Relaxed crystal structures

CuSiAsS (R3m), relaxed in r2SCAN+rVV10:
{"group": "R3m", "cell": {"a": 3.761, "c": 18.434}, "sites": [["Cu", "3a", 0, 0, 0], ["Si", "3a", 0, 0, 0.4823], ["As", "3a", 0, 0, 0.8709], ["S", "3a", 0, 0, 0.3682]]}
